Relaxed surfaces of SrNi5As3 (Cmcm)

Miller indices refer to the conventional cell with roughly a = 3.7 Å, b = 12.1 Å, c = 11.8 Å. A slab's termination, or an adsorbate's site, needn't be the most stable one. Unless it was free, the lattice is the bulk crystal's, which may come from another functional.

A (001) slab (6 As, 10 Ni and 2 Sr atoms), relaxed in RPBE with the first 12 atoms held:
18
Lattice="3.8085 0 0 1.9042 6.1832 0 0 0 26.2029" pbc="T T F"
Ni 3.808 5.461 6.702
As 1.904 1.446 7.604
Ni 1.904 3.733 7.703
Ni 1.904 6.16 8.212
As 3.808 4.637 8.789
Ni 3.808 2.322 8.983
Ni 1.904 0.597 9.945
As 3.808 1.395 11.216
Sr 1.904 4.151 11.216
Ni 1.904 0.597 12.487
Ni 3.808 2.388 13.43
As 3.808 4.688 13.752
Ni 0 0 14.291
As 1.904 1.491 14.714
Ni 1.904 3.798 14.973
Ni 3.808 5.576 16.033
Sr 3.808 2.159 17.066
As 1.904 4.796 17.203

A (001) slab with CO added as an adsorbate (12 As, 1 C, 20 Ni, 1 O and 4 Sr atoms), relaxed in RPBE with the first 24 atoms held:
38
Lattice="1.9042 6.1832 0 -7.617 0 0 0 0 26.2029" pbc="T T F"
As -5.713 4.8 6.506
As -1.904 4.8 6.506
Sr -3.808 2.159 6.644
Sr 0 2.159 6.644
Ni -3.808 5.579 7.684
Ni 0 5.579 7.684
Ni -5.713 3.802 8.735
Ni -1.904 3.802 8.735
As -5.713 1.492 8.994
As -1.904 1.492 8.994
Ni -3.808 0 9.468
Ni 0 0 9.468
As -3.808 4.688 9.951
As 0 4.688 9.951
Ni -3.808 2.388 10.273
Ni 0 2.388 10.273
Ni -5.713 0.597 11.216
Ni -1.904 0.597 11.216
As -3.808 1.395 12.487
As 0 1.395 12.487
Sr -5.713 4.151 12.487
Sr -1.904 4.151 12.487
Ni -5.713 0.597 13.758
Ni -1.904 0.597 13.758
Ni -3.85 2.306 14.738
Ni 0.055 2.353 14.715
As -3.778 4.629 14.913
As -0.033 4.651 14.919
Ni -5.714 6.162 15.352
Ni -1.908 6.13 15.602
Ni -1.905 3.681 15.95
As -5.704 1.403 16.121
As -1.914 1.413 16.089
Ni -5.715 3.708 16.168
Ni -4.066 5.386 17.066
Ni 0.258 5.407 17.069
C -5.715 4.66 17.87
O -5.726 4.509 19.067

A (001) slab with CO added as an adsorbate (12 As, 1 C, 20 Ni, 1 O and 4 Sr atoms), relaxed in RPBE with the first 24 atoms held:
38
Lattice="1.9042 6.1832 0 -7.617 0 0 0 0 26.2029" pbc="T T F"
As -5.713 4.8 6.506
As -1.904 4.8 6.506
Sr -3.808 2.159 6.644
Sr 0 2.159 6.644
Ni -3.808 5.579 7.684
Ni 0 5.579 7.684
Ni -5.713 3.802 8.735
Ni -1.904 3.802 8.735
As -5.713 1.492 8.994
As -1.904 1.492 8.994
Ni -3.808 0 9.468
Ni 0 0 9.468
As -3.808 4.688 9.951
As 0 4.688 9.951
Ni -3.808 2.388 10.273
Ni 0 2.388 10.273
Ni -5.713 0.597 11.216
Ni -1.904 0.597 11.216
As -3.808 1.395 12.487
As 0 1.395 12.487
Sr -5.713 4.151 12.487
Sr -1.904 4.151 12.487
Ni -5.713 0.597 13.758
Ni -1.904 0.597 13.758
Ni -3.8 2.304 14.736
Ni -0.004 2.301 14.735
As -3.81 4.634 14.946
As 0.005 4.618 14.915
Ni -5.694 6.121 15.468
Ni -1.923 6.129 15.467
Ni -5.721 3.685 16
Ni -1.892 3.708 16.011
As -5.715 1.392 16.097
As -1.9 1.423 16.089
Ni -0.009 5.455 16.998
Ni -3.802 5.362 17.155
C -3.785 5.332 18.935
O -3.769 5.283 20.093

A (130) slab (24 As, 40 Ni and 8 Sr atoms), relaxed in r2SCAN:
72
Lattice="8.2567 0 0 0 11.8455 0 0 0 27.2633" pbc="T T F"
As 0.916 8.884 7.789
Sr 4.53 8.884 8.217
Ni 1.555 6.876 8.684
Ni 1.555 10.893 8.684
Ni 7.491 7.674 8.871
Ni 7.491 10.094 8.871
As 7.99 0.44 9.078
As 7.99 5.482 9.078
Ni 5.734 0.002 9.582
Ni 5.734 5.921 9.582
As 3.457 6.299 9.737
As 3.457 11.469 9.737
Ni 1.472 0.731 10.617
Sr 7.189 2.961 10.649
Ni 1.472 5.192 10.617
As 6.677 8.884 10.614
Ni 4.027 1.724 10.651
Ni 4.027 4.199 10.651
Sr 1.807 8.884 10.965
As 2.156 2.961 11.232
Ni 7.452 6.644 11.176
Ni 7.452 11.125 11.176
Ni 4.837 7.625 11.318
Ni 4.837 10.143 11.318
As 5.537 0.493 11.881
As 5.537 5.43 11.881
Ni 3.17 6.004 12.243
Ni 3.17 11.764 12.243
As 0.868 6.395 12.669
As 0.868 11.373 12.669
Ni 1.495 1.713 13.157
Ni 1.495 4.21 13.157
As 4.197 8.884 13.244
Ni 7.188 0.776 13.42
Ni 7.188 5.147 13.42
Sr 4.644 2.961 13.563
Sr 7.48 8.884 13.7
Ni 4.937 6.699 13.843
Ni 4.937 11.069 13.843
As 7.928 2.961 14.02
Ni 2.372 7.636 14.106
Ni 2.372 10.132 14.106
As 3 0.472 14.594
As 3 5.451 14.594
Ni 0.698 0.081 15.02
Ni 0.698 5.841 15.02
As 6.587 6.416 15.382
As 6.587 11.352 15.382
Ni 7.287 1.703 15.945
Ni 7.287 4.22 15.945
As 1.712 8.884 16.032
Ni 4.672 0.721 16.087
Ni 4.672 5.202 16.087
Sr 2.061 2.961 16.298
As 5.448 2.961 16.649
Ni 2.396 6.653 16.647
Ni 8.097 7.646 16.613
Sr 4.935 8.884 16.614
Ni 8.097 10.122 16.613
Ni 2.396 11.115 16.647
As 0.411 0.376 17.526
As 0.411 5.546 17.526
Ni 6.39 5.925 17.681
Ni 6.39 11.843 17.681
As 4.134 6.363 18.186
As 4.134 11.405 18.186
Ni 4.633 1.751 18.393
Ni 4.633 4.172 18.393
Ni 2.313 0.953 18.58
Ni 2.313 4.97 18.58
Sr 7.594 2.961 19.046
As 2.951 2.961 19.474

A (113) slab (24 As, 40 Ni and 8 Sr atoms), relaxed in r2SCAN with the first 30 atoms held:
72
Lattice="6.3505 0 0 -3.0623 15.9624 0 0 0 25.9361" pbc="T T F"
Ni 1.141 2.132 11.337
Ni -0.002 11.369 11.318
Sr 3.01 12.984 11.394
As 6.115 0.167 11.622
As 3.298 1.452 11.616
Ni 2.237 7.742 11.598
Ni 0 8.79 11.619
Ni 4.114 9.839 11.64
Sr 3.341 4.596 11.845
Ni 0.002 6.212 11.921
Ni -1.141 15.449 11.902
As 4.394 7.533 12.303
As 0.21 3.933 12.579
Ni 5.256 1.966 12.892
Ni 1.096 15.576 12.943
Ni -0.002 13.224 12.993
As -1.306 11.257 13.307
As 0.861 7.657 13.582
Ni -1.098 8.979 13.965
Sr 1.914 10.594 14.041
Ni 3.333 15.704 13.984
Ni 1.141 5.351 14.245
Ni -1.096 6.4 14.266
Ni 3.018 7.449 14.287
As 1.957 13.738 14.269
As -0.861 15.024 14.263
Sr 2.245 2.206 14.491
Ni -2.237 13.058 14.548
Ni 5.256 3.821 14.568
As 3.298 5.142 14.95
Ni 5.181 1.923 7.98
As 0.993 15.931 8.084
As 2.962 12.4 8.196
Sr -2.161 15.373 8.526
Ni 1.152 13.69 8.783
As 0.85 2.562 8.912
As 4.401 3.871 8.893
Ni 2.223 4.394 9.099
Sr 4.435 7.086 9.126
Ni 1.127 11.251 9.091
Ni -1.253 12.238 9.122
Ni 3.381 10.353 9.186
Ni 3.018 1.892 9.267
Ni 1.172 8.619 9.386
As -0.775 9.952 9.503
As 1.245 6.351 9.848
Ni -0.026 4.344 10.216
Ni 5.234 2.05 10.392
Ni 1.081 15.624 10.399
As -0.228 13.643 10.65
As 1.957 10.043 10.983
As 5.473 1.546 15.246
Ni -1.047 10.9 15.526
Ni 0.011 13.165 15.527
Ni 1.108 15.52 15.491
As 4.138 8.884 16.164
As -0.313 5.227 16.373
Ni 4.116 6.599 16.5
Ni 2.205 13.296 16.643
Ni 1.876 4.824 16.726
Ni 0.162 2.945 16.768
Ni 4.135 3.916 16.812
Sr 0.94 8.048 16.789
Ni 3.032 10.798 16.805
As 0.886 11.279 17.036
As -1.987 12.687 17.009
Ni 4.074 1.462 17.11
Sr -2.047 15.807 17.377
As 2.293 2.779 17.709
Ni -1.127 10.678 17.841
As 1.136 15.161 17.797
Ni 0.011 13.2 17.969

A (010) slab (12 As, 20 Ni and 4 Sr atoms), relaxed in r2SCAN:
36
Lattice="3.7312 0 0 0 11.8455 0 0 0 26.15" pbc="T T F"
Ni 0 6.734 7.891
Ni 0 11.034 7.891
As 1.866 0.476 8.344
Sr 0 2.961 8.273
As 1.866 5.447 8.344
As 0 8.884 8.67
Ni 1.866 7.612 9.441
Ni 1.866 10.156 9.441
Ni 0 0.052 10.093
Ni 0 5.87 10.093
Ni 1.866 1.708 10.588
Ni 1.866 4.215 10.588
As 0 2.961 11.438
As 1.866 6.381 11.473
As 1.866 11.387 11.473
Sr 0 8.884 12.027
Ni 0 0.787 12.431
Ni 0 5.136 12.431
Ni 1.866 6.71 13.719
Ni 1.866 11.059 13.719
Sr 1.866 2.961 14.123
As 0 0.458 14.677
As 0 5.464 14.677
As 1.866 8.884 14.712
Ni 0 7.631 15.562
Ni 0 10.138 15.562
Ni 1.866 5.975 16.057
Ni 1.866 11.793 16.057
Ni 0 1.689 16.709
Ni 0 4.234 16.709
As 1.866 2.961 17.48
As 0 6.398 17.806
As 0 11.37 17.806
Sr 1.866 8.884 17.877
Ni 1.866 0.811 18.259
Ni 1.866 5.112 18.259

A (001) slab (12 As, 20 Ni and 4 Sr atoms), relaxed in r2SCAN:
36
Lattice="6.3505 0 0 -2.1922 7.133 0 0 0 27.2455" pbc="T T F"
Sr 2.116 0.634 7.891
As 3.097 6.832 7.923
Ni 4.121 5.138 9.048
Ni 5.176 1.657 9.064
Ni 1.895 6.416 9.955
As 0.819 2.292 10.122
Ni 2.991 2.854 10.105
As -0.246 5.694 10.13
Ni 6.337 0.007 10.655
Ni 5.229 3.563 10.696
As 4.365 1.32 11.174
As 3.279 4.92 11.172
Ni 2.203 0.651 11.425
Ni 1.119 4.257 11.491
Ni -0.003 1.945 12.351
Ni -1.107 5.528 12.363
As 1.272 0.392 13.611
Sr 3.302 2.962 13.624
As 0.175 3.959 13.634
Sr 2.206 6.529 13.621
Ni -0.011 1.962 14.883
Ni -1.099 5.511 14.894
Ni 2.216 0.691 15.755
Ni 1.107 4.217 15.821
As 4.375 1.354 16.074
As 3.269 4.886 16.072
Ni 4.133 7.13 16.549
Ni 5.241 3.573 16.591
As 0.85 2.128 17.115
As -0.278 5.859 17.124
Ni 1.895 6.421 17.14
Ni 2.991 2.85 17.29
Ni 5.217 1.571 18.198
Ni 4.08 5.223 18.182
As 4.193 3.265 19.322
Sr 1.019 4.201 19.355

A (131) slab (24 As, 40 Ni and 8 Sr atoms), relaxed in r2SCAN with the first 26 atoms held:
72
Lattice="8.2567 0 0 2.5291 12.159 0 0 0 26.1113" pbc="T T F"
Sr 7.454 7.105 11.31
Ni 2.357 5.802 11.394
As 3.017 3.535 11.494
Ni 7.206 10.813 11.934
Ni 8.926 3.913 11.964
Ni 2.357 8.237 11.958
Ni 4.919 9.173 11.995
Ni 9.767 11.748 11.971
As 6.578 4.292 12.435
Ni 7.238 2.024 12.535
Sr 2.141 0.722 12.618
Ni 4.676 2.88 12.913
As 3.017 10.23 13.045
As 5.392 0.618 13.066
Ni 8.926 9.683 13.301
As 1.674 6.589 13.535
As 6.578 9.137 13.556
Ni 2.39 4.328 13.688
Sr 4.925 6.486 13.983
Ni 8.084 5.183 14.067
As 8.745 2.916 14.167
Ni 6.397 3.295 14.637
Ni 8.084 7.619 14.631
Ni 4.676 10.194 14.607
Ni 7.238 11.129 14.643
Ni 2.39 8.554 14.667
As 7.981 11.269 7.655
Ni 5.763 11.051 8.133
As 6.695 7.759 8.159
As 3.485 10.49 8.175
Sr 1.898 7.775 8.519
Ni 7.295 5.615 8.685
As 5.469 4.213 8.782
Ni 4.982 6.414 8.988
Ni 9.704 11.332 9.158
Ni 3.208 4.507 9.34
Ni 4.979 8.877 9.321
Ni 7.485 9.689 9.263
Ni 1.485 0.197 9.471
As 9.198 4.847 9.608
Sr 4.673 1.387 9.725
Ni 1.499 2.582 10.018
Ni 7.205 3.542 10.216
As 7.879 1.227 10.34
As 5.557 10.865 10.392
Ni 3.19 10.24 10.606
As 4.155 7.247 10.895
As 9.112 9.753 10.853
Ni 4.912 4.905 11.047
As 4.04 3.705 15.13
Ni 4.747 1.442 15.212
Sr 7.795 0.137 15.28
Ni 2.145 2.323 15.571
As 2.91 0.021 15.661
As 8.709 9.603 15.796
Ni 6.364 9.194 15.994
As 7.483 5.843 16.265
As 4.035 8.517 16.333
Ni 8.122 3.571 16.412
Ni 5.556 4.607 16.626
Sr 2.386 5.861 16.872
Ni 5.669 7.07 16.884
As 6.115 2.353 17.051
Ni 8.042 7.887 17.112
Ni 4.541 10.604 17.08
Ni 2.208 9.686 17.176
Ni 3.845 2.719 17.28
Ni 2.074 0.806 17.613
As 1.597 3.003 17.876
Ni 8.017 1.547 17.951
Sr 7.577 11.606 17.993
As 2.885 11.537 18.398
